Relaxed crystal structures

AlPO4 (I41/amd), relaxed in r2SCAN:
{"group": "I4_1/amd", "origin": 2, "cell": {"a": 6.036, "c": 5.816}, "sites": [["Al", "4a", 0, 0.75, 0.125], ["P", "4b", 0, 0.25, 0.375], ["O", "16h", 0, 0.0549, 0.2053]]}

AlPO4 (P4/m), relaxed in r2SCAN:
{"group": "P4/m", "cell": {"a": 9.318, "c": 2.683}, "sites": [["Al", "4j", 0.3516, 0.1589, 0], ["P", "4k", 0.1504, 0.3224, 0.5], ["O", "4j", 0.1404, 0.2024, 0], ["O", "4j", 0.5541, 0.1679, 0], ["O", "4k", 0.3275, 0.2917, 0.5], ["O", "4k", 0.343, 0.0252, 0.5]]}

AlPO4 (P-43m), relaxed in r2SCAN:
{"group": "P-43m", "cell": {"a": 3.825}, "sites": [["Al", "1a", 0, 0, 0], ["P", "1b", 0.5, 0.5, 0.5], ["O", "4e", 0.2687, 0.2687, 0.2687]]}

AlPO4 (Imma), relaxed in r2SCAN:
{"group": "Imma", "cell": {"a": 6.136, "b": 5.721, "c": 6.158}, "sites": [["Al", "4e", 0, 0.25, 0.9378], ["P", "4e", 0, 0.25, 0.3718], ["O", "8h", 0, 0.0448, 0.2013], ["O", "8i", 0.1978, 0.25, 0.5177]]}

AlPO4 (P21), relaxed in r2SCAN:
{"group": "P2_1", "cell": {"a": 5.042, "b": 4.733, "c": 6.881, "beta": 90.39}, "sites": [["Al", "2a", 0.0466, 0.3, 0.8803], ["P", "2a", 0.4432, 0.648, 0.3713], ["O", "2a", 0.9693, 0.1563, 0.0992], ["O", "2a", 0.5241, 0.8313, 0.5559], ["O", "2a", 0.1576, 0.6947, 0.3264], ["O", "2a", 0.6316, 0.6996, 0.2105]]}

AlPO4 (P21/c), relaxed in r2SCAN:
{"group": "P2_1/n", "cell": {"a": 8.488, "b": 5.213, "c": 8.44, "beta": 115.08}, "sites": [["Al", "4e", 0.2238, 0.0659, -0.0493], ["P", "4e", 0.4495, 0.0665, 0.7195], ["O", "4e", 0.3709, 0.8679, 0.5735], ["O", "4e", 0.4375, 0.3322, 0.6383], ["O", "4e", 0.6403, 0.0028, 0.8322], ["O", "4e", 0.151, 0.5653, 0.6673]]}

AlPO4 (Fd-3m), relaxed in r2SCAN:
{"group": "Fd-3m", "origin": 2, "cell": {"a": 7.644}, "sites": [["Al", "8a", 0.125, 0.125, 0.125], ["P", "8b", 0.375, 0.375, 0.375], ["O", "32e", 0.2589, 0.2589, 0.2589]]}

AlPO4 (I41/a), no spin, relaxed in r2SCAN:
{"group": "I4_1/a", "origin": 1, "cell": {"a": 4.06, "c": 16.133}, "sites": [["Al", "4b", 0, 0, 0.5], ["P", "4a", 0, 0, 0], ["O", "16f", 0.2283, 0.2228, 0.052]]}
